Relaxed structures from a DFT study of Ti(OMe)4 adsorbed on bare CoSi2(111), ending in a Si-Co-Si trilayer

They can include metastable forms and reference structures, such as a clean host or a free molecule. Learned potentials proposed many of the starting structures, and made any amorphous part.

A slab (C4Co27H12O4Si54Ti), relaxed in r2SCAN+rVV10 with the first 27 atoms held:
102
Lattice="11.2586 0 0 -5.6293 9.7502 0 0 0 32" pbc="T T F"
Si 0 0 5
Si 3.753 0 5
Si 7.506 0 5
Si -1.876 3.25 5
Si 1.876 3.25 5
Si 5.629 3.25 5
Si -3.753 6.5 5
Si 0 6.5 5
Si 3.753 6.5 5
Co 0 2.167 5.766
Co 3.753 2.167 5.766
Co 7.506 2.167 5.766
Co -1.876 5.417 5.766
Co 1.876 5.417 5.766
Co 5.629 5.417 5.766
Co -3.753 8.667 5.766
Co 0 8.667 5.766
Co 3.753 8.667 5.766
Si 1.876 1.083 6.532
Si 5.629 1.083 6.532
Si 9.382 1.083 6.532
Si 0 4.333 6.532
Si 3.753 4.333 6.532
Si 7.506 4.333 6.532
Si -1.876 7.583 6.532
Si 1.876 7.583 6.532
Si 5.629 7.583 6.532
Si 0.002 2.158 8.038
Si 3.749 2.16 8.04
Si 7.516 2.161 8.04
Si 5.633 5.423 8.04
Si -3.757 8.669 8.037
Si 3.762 8.669 8.037
Si -1.883 5.409 8.054
Si 1.89 5.409 8.055
Si 0.003 8.676 8.054
Co 1.87 1.075 8.835
Co 9.397 1.075 8.835
Co 0.004 4.327 8.837
Co -1.876 7.583 8.836
Co 1.884 7.583 8.836
Co 5.633 7.594 8.835
Co 5.634 1.092 8.85
Co 3.768 4.325 8.851
Co 7.5 4.325 8.85
Si 3.756 0.003 9.579
Si 7.511 0.002 9.578
Si 1.884 3.244 9.579
Si 9.383 3.244 9.579
Si 0.004 6.498 9.564
Si 3.761 6.496 9.578
Si 7.505 6.496 9.577
Si -5.625 9.748 9.645
Si 5.634 3.247 9.653
Si 1.867 1.069 11.121
Si 5.637 1.106 11.147
Si 9.407 1.069 11.121
Si 0.008 4.323 11.15
Si 3.785 4.315 11.148
Si 7.491 4.315 11.147
Si -1.874 7.581 11.149
Si 1.888 7.583 11.149
Si 5.636 7.599 11.121
Co -3.75 6.497 11.849
Co 3.76 6.498 11.85
Co 7.514 0 11.85
Co -1.87 3.244 11.851
Co 1.884 3.244 11.851
Co 0.006 6.496 11.904
Co -1.872 9.747 11.851
Co 5.636 3.246 11.982
Co -5.623 9.747 11.958
Si 0.004 2.169 12.546
Si -1.889 5.402 12.518
Si 1.9 5.404 12.519
Si -3.744 8.662 12.547
Si 0.006 8.685 12.518
Si 3.753 8.662 12.546
Si 3.735 2.149 12.552
Si 7.535 2.152 12.551
Si 5.633 5.442 12.55
O -1.698 5.527 14.281
O 1.7 5.511 14.283
O 0.017 8.457 14.283
Ti 0.006 6.498 14.381
H 6.419 0.468 15.021
H 2.847 3.97 15.024
H 7.647 5.273 15.001
H 4.653 0.266 15.198
H 8.745 3.88 15.219
H 3.547 5.605 15.195
C -2.595 4.967 15.257
C 2.633 5.014 15.259
C -0.01 9.514 15.259
H 2.17 5.107 16.238
H -2.307 5.351 16.233
O 0.003 6.493 16.214
H 0.142 9.066 16.238
C -0.005 6.47 17.606
H -0.257 5.468 17.976
H 0.979 6.744 18.004
H -0.744 7.177 18.002

A slab (C4Co27H12O4Si54Ti), relaxed in r2SCAN+rVV10 with the first 27 atoms held:
102
Lattice="11.2586 0 0 -5.6293 9.7502 0 0 0 32" pbc="T T F"
Si 0 0 5
Si 3.753 0 5
Si 7.506 0 5
Si -1.876 3.25 5
Si 1.876 3.25 5
Si 5.629 3.25 5
Si -3.753 6.5 5
Si 0 6.5 5
Si 3.753 6.5 5
Co 0 2.167 5.766
Co 3.753 2.167 5.766
Co 7.506 2.167 5.766
Co -1.876 5.417 5.766
Co 1.876 5.417 5.766
Co 5.629 5.417 5.766
Co -3.753 8.667 5.766
Co 0 8.667 5.766
Co 3.753 8.667 5.766
Si 1.876 1.083 6.532
Si 5.629 1.083 6.532
Si 9.382 1.083 6.532
Si 0 4.333 6.532
Si 3.753 4.333 6.532
Si 7.506 4.333 6.532
Si -1.876 7.583 6.532
Si 1.876 7.583 6.532
Si 5.629 7.583 6.532
Si 0.016 2.166 8.04
Si 3.745 2.158 8.037
Si -1.863 5.42 8.047
Si 1.879 5.397 8.037
Si -3.741 8.675 8.04
Si -0.011 8.673 8.037
Si 3.75 8.661 8.042
Si 7.505 2.164 8.05
Si 5.631 5.41 8.05
Co 5.622 1.087 8.841
Co 9.392 1.077 8.846
Co 0.016 4.326 8.845
Co 3.757 4.318 8.841
Co 7.51 4.33 8.848
Co -1.869 7.592 8.845
Co 1.862 7.569 8.821
Co 5.634 7.587 8.845
Co 1.881 1.08 8.857
Si 3.753 6.49 9.535
Si 1.872 9.747 9.535
Si 0.015 0.002 9.642
Si -1.867 3.245 9.586
Si 5.636 3.248 9.633
Si -3.748 6.502 9.582
Si -0.007 6.489 9.627
Si 3.754 0.003 9.652
Si 1.884 3.24 9.653
Si 1.884 1.077 11.147
Si 5.628 1.089 11.139
Si 9.413 1.071 11.15
Si 0.025 4.324 11.134
Si 3.765 4.314 11.14
Si -1.861 7.595 11.133
Si 1.846 7.555 11.104
Si 5.643 7.599 11.149
Si 7.515 4.328 11.162
Co 3.74 6.5 11.792
Co 1.878 9.724 11.79
Co -1.868 3.234 11.866
Co -3.752 6.504 11.86
Co 0 6.491 11.931
Co 3.767 0.01 11.962
Co 1.898 3.243 11.962
Co 5.652 3.255 11.976
Co -5.615 9.749 11.956
Si 7.512 2.123 12.54
Si -1.877 5.41 12.515
Si 5.605 5.434 12.536
Si 0.008 8.659 12.55
Si 3.74 8.652 12.486
Si 0.01 2.179 12.593
Si 3.776 2.173 12.565
Si 1.879 5.418 12.551
Si -3.73 8.659 12.59
O 7.335 2.031 14.271
O 5.453 5.331 14.269
Ti 5.886 3.392 14.664
H 9.243 1.48 14.861
H 5.963 7.252 14.853
H 7.954 0.281 15.168
C 8.208 1.341 15.185
C 5.314 6.437 15.181
H 4.275 6.764 15.169
H -2.303 4.114 15.444
H 3.344 0.96 15.503
O 4.539 2.625 15.495
H -3.171 5.655 15.451
H 2.494 2.518 15.571
C 3.372 1.97 15.921
O 6.962 4.004 15.998
C 8.188 4.694 15.971
H 8.053 1.766 16.174
H 5.604 6.087 16.17
H 3.37 1.921 17.013
H -2.737 4.878 16.997

A slab (C4Co27H12O4Si54Ti), relaxed in r2SCAN+rVV10 with the first 27 atoms held:
102
Lattice="11.2586 0 0 -5.6293 9.7502 0 0 0 32" pbc="T T F"
Si 0 0 5
Si 3.753 0 5
Si 7.506 0 5
Si -1.876 3.25 5
Si 1.876 3.25 5
Si 5.629 3.25 5
Si -3.753 6.5 5
Si 0 6.5 5
Si 3.753 6.5 5
Co 0 2.167 5.766
Co 3.753 2.167 5.766
Co 7.506 2.167 5.766
Co -1.876 5.417 5.766
Co 1.876 5.417 5.766
Co 5.629 5.417 5.766
Co -3.753 8.667 5.766
Co 0 8.667 5.766
Co 3.753 8.667 5.766
Si 1.876 1.083 6.532
Si 5.629 1.083 6.532
Si 9.382 1.083 6.532
Si 0 4.333 6.532
Si 3.753 4.333 6.532
Si 7.506 4.333 6.532
Si -1.876 7.583 6.532
Si 1.876 7.583 6.532
Si 5.629 7.583 6.532
Si -0.005 2.158 8.036
Si 3.753 2.172 8.042
Si 7.518 2.159 8.04
Si 1.889 5.41 8.039
Si 5.624 5.414 8.042
Si -3.765 8.674 8.043
Si 3.756 8.674 8.035
Si -1.872 5.398 8.051
Si 0.018 8.672 8.051
Co 1.869 1.086 8.836
Co 9.386 1.079 8.837
Co 0.007 4.317 8.835
Co -1.875 7.583 8.838
Co 1.894 7.585 8.835
Co 5.622 7.588 8.836
Co 5.641 1.089 8.855
Co 3.763 4.327 8.859
Co 7.506 4.32 8.855
Si 3.755 0.005 9.543
Si 0.008 6.495 9.545
Si 7.502 6.495 9.541
Si 11.255 0.002 9.63
Si -1.868 3.244 9.612
Si 1.884 3.245 9.623
Si 3.76 6.496 9.623
Si 1.884 9.745 9.618
Si 5.633 3.247 9.653
Si 1.86 1.085 11.121
Si 9.384 1.08 11.125
Si 0.025 4.302 11.137
Si 3.773 4.321 11.147
Si 1.914 7.577 11.135
Si 5.619 7.597 11.121
Si 5.647 1.093 11.161
Si 7.505 4.312 11.162
Si -1.834 7.56 11.169
Co -3.748 6.501 11.801
Co 0.045 6.474 11.835
Co -1.874 9.745 11.805
Co 11.251 0.005 11.935
Co 1.889 3.23 11.917
Co -1.869 3.258 11.899
Co 3.776 6.499 11.916
Co 1.87 9.736 11.908
Co 5.641 3.243 11.971
Si 3.748 2.147 12.545
Si 5.643 5.431 12.544
Si -3.76 8.67 12.481
Si 7.535 2.148 12.58
Si -0.007 2.168 12.571
Si -1.849 5.445 12.566
Si 1.906 5.399 12.55
Si -0.014 8.628 12.575
Si 3.748 8.674 12.564
O -1.759 5.812 14.256
O -0.298 8.357 14.265
Ti 0.324 6.3 14.483
H 7.672 5.09 14.9
H 4.976 0.518 14.972
H 1.691 3.155 15.245
C -2.544 5.095 15.225
H 3.76 6.705 15.249
C -0.072 9.385 15.244
H -2.169 4.076 15.318
O 0.331 4.68 15.294
O 1.737 6.979 15.33
H 0.99 9.636 15.281
C 3.005 7.21 15.863
H 3.223 8.284 15.86
C 1.285 3.891 15.95
H -2.456 5.615 16.178
H -0.402 9.007 16.211
H 2.113 4.499 16.33
H 0.815 3.362 16.785
H 3.061 6.838 16.891

A slab (C4Co27H12O4Si54Ti), relaxed in rev-vdW-DF2 with the first 27 atoms held:
102
Lattice="11.3464 0 0 -5.6732 9.8263 0 0 0 32.2496" pbc="T T F"
Si 0 0 5.039
Si 3.782 0 5.039
Si 7.564 0 5.039
Si -1.891 3.275 5.039
Si 1.891 3.275 5.039
Si 5.673 3.275 5.039
Si -3.782 6.551 5.039
Si 0 6.551 5.039
Si 3.782 6.551 5.039
Co 0 2.184 5.811
Co 3.782 2.184 5.811
Co 7.565 2.184 5.811
Co -1.891 5.459 5.811
Co 1.891 5.459 5.811
Co 5.673 5.459 5.811
Co -3.782 8.735 5.811
Co 0 8.735 5.811
Co 3.782 8.735 5.811
Si 1.891 1.091 6.583
Si 5.673 1.091 6.583
Si 9.455 1.091 6.583
Si 0 4.367 6.583
Si 3.782 4.367 6.583
Si 7.564 4.367 6.583
Si -1.891 7.642 6.583
Si 1.891 7.642 6.583
Si 5.673 7.642 6.583
Si 0.002 2.175 8.099
Si 3.776 2.176 8.102
Si 7.577 2.176 8.103
Si -1.899 5.451 8.118
Si 1.905 5.451 8.119
Si 5.677 5.468 8.103
Si -3.787 8.737 8.098
Si 0.003 8.746 8.118
Si 3.791 8.737 8.099
Co 1.881 1.082 8.906
Co 5.678 1.103 8.92
Co 9.474 1.081 8.906
Co 0.004 4.361 8.907
Co 3.799 4.357 8.92
Co 7.556 4.358 8.92
Co -1.891 7.643 8.906
Co 1.898 7.642 8.907
Co 5.677 7.657 8.906
Si 0.004 6.549 9.645
Si 3.785 0.005 9.66
Si 7.571 0.004 9.66
Si 1.9 3.268 9.661
Si 5.678 3.273 9.736
Si 9.455 3.268 9.66
Si 3.793 6.547 9.66
Si 7.561 6.547 9.659
Si -5.668 9.824 9.737
Si 1.882 1.078 11.214
Si 5.681 1.122 11.234
Si 9.48 1.078 11.214
Si 3.819 4.346 11.236
Si 7.543 4.346 11.234
Si 0.007 4.355 11.239
Si -1.891 7.644 11.237
Si 1.905 7.644 11.238
Si 5.68 7.659 11.213
Co 3.788 0 11.948
Co 7.57 0.001 11.948
Co -1.888 3.271 11.948
Co 1.899 3.272 11.948
Co -3.779 6.547 11.946
Co 3.79 6.546 11.947
Co 0.005 6.548 12.006
Co 5.679 3.272 12.086
Co -5.667 9.823 12.069
Si -1.906 5.446 12.628
Si 1.914 5.446 12.629
Si 0.005 8.755 12.63
Si 0.004 2.191 12.681
Si 3.762 2.169 12.691
Si 7.591 2.168 12.691
Si 5.677 5.485 12.69
Si -3.771 8.729 12.682
Si 3.778 8.729 12.681
O -1.702 5.566 14.415
O 1.711 5.568 14.416
O 0.005 8.517 14.416
Ti 0.003 6.549 14.518
H 4.813 0.403 15.203
H 8.674 3.929 15.239
H 3.634 5.385 15.165
H 7.734 5.465 15.215
H 6.612 0.34 15.259
H 2.603 3.915 15.296
C -2.621 5.019 15.385
C 2.623 5.011 15.386
C 0.013 9.585 15.388
H -2.245 5.264 16.385
H 2.297 5.332 16.382
O 0.003 6.546 16.36
H -0.035 9.136 16.386
C 0.012 6.527 17.757
H 0.345 5.543 18.134
H -0.999 6.724 18.159
H 0.696 7.297 18.156

A slab (C4Co27H12O4Si54Ti), relaxed in vdW-DF2 with the first 27 atoms held:
102
Lattice="11.6053 0 0 -5.8027 10.0505 0 0 0 32.9856" pbc="T T F"
Si 0 0 5.154
Si 3.869 0 5.154
Si 7.737 0 5.154
Si -1.934 3.35 5.154
Si 1.934 3.35 5.154
Si 5.802 3.35 5.154
Si -3.869 6.7 5.154
Si 0 6.7 5.154
Si 3.869 6.7 5.154
Co 0 2.234 5.944
Co 3.869 2.234 5.944
Co 7.737 2.234 5.944
Co -1.934 5.584 5.944
Co 1.934 5.584 5.944
Co 5.802 5.584 5.944
Co -3.869 8.934 5.944
Co 0 8.934 5.944
Co 3.869 8.934 5.944
Si 1.934 1.116 6.733
Si 5.802 1.116 6.733
Si 9.671 1.116 6.733
Si 0 4.466 6.733
Si 3.869 4.466 6.733
Si 7.737 4.466 6.733
Si -1.934 7.817 6.733
Si 1.934 7.817 6.733
Si 5.802 7.817 6.733
Si 0.005 2.223 8.281
Si 3.858 2.22 8.284
Si 7.759 2.22 8.284
Si -1.942 5.571 8.306
Si 1.955 5.571 8.306
Si 5.808 5.598 8.284
Si -3.871 8.935 8.28
Si 0.006 8.947 8.306
Si 3.879 8.934 8.28
Co 1.921 1.102 9.111
Co 5.81 1.131 9.124
Co 9.698 1.101 9.111
Co 0.007 4.46 9.113
Co 3.892 4.453 9.126
Co 7.727 4.453 9.124
Co -1.931 7.815 9.111
Co 1.944 7.814 9.113
Co 5.808 7.835 9.111
Si 3.872 0.006 9.871
Si 7.747 0.005 9.873
Si 1.947 3.339 9.875
Si 9.671 3.338 9.872
Si 0.006 6.696 9.851
Si 3.883 6.694 9.875
Si 7.733 6.694 9.87
Si 5.81 3.345 9.968
Si -5.795 10.045 9.975
Si 1.929 1.098 11.481
Si 9.704 1.096 11.481
Si 5.817 1.159 11.498
Si 0.012 4.445 11.508
Si 3.925 4.433 11.5
Si 7.707 4.432 11.498
Si -1.932 7.815 11.508
Si 1.958 7.816 11.508
Si 5.815 7.83 11.48
Co -1.929 3.344 12.205
Co 1.95 3.346 12.209
Co -3.858 6.687 12.203
Co 3.879 6.687 12.209
Co -1.918 10.047 12.204
Co 1.941 10.047 12.207
Co 0.011 6.693 12.276
Co 5.814 3.342 12.368
Co -5.791 10.042 12.353
Si -1.947 5.564 12.905
Si 1.963 5.566 12.911
Si 0.009 8.952 12.907
Si 0.006 2.237 12.989
Si 3.851 2.215 13.002
Si 7.768 2.214 13.002
Si 5.809 5.607 13.001
Si -3.853 8.924 12.989
Si 3.867 8.925 12.99
O -1.727 5.689 14.721
O 1.74 5.696 14.728
O 0.006 8.697 14.724
Ti 0.005 6.694 14.859
H 8.803 4.098 15.541
H 4.929 0.34 15.571
H 6.719 0.31 15.6
H 2.669 4.059 15.634
H 3.653 5.552 15.554
H 7.992 5.691 15.62
C 2.658 5.144 15.738
C -2.665 5.164 15.727
C 0.009 9.77 15.732
H -2.229 5.336 16.707
H 2.29 5.442 16.716
O -0.003 6.694 16.737
H -0.016 9.302 16.712
C -0.022 6.692 18.156
H 0.651 5.92 18.547
H -1.033 6.491 18.526
H 0.303 7.664 18.545
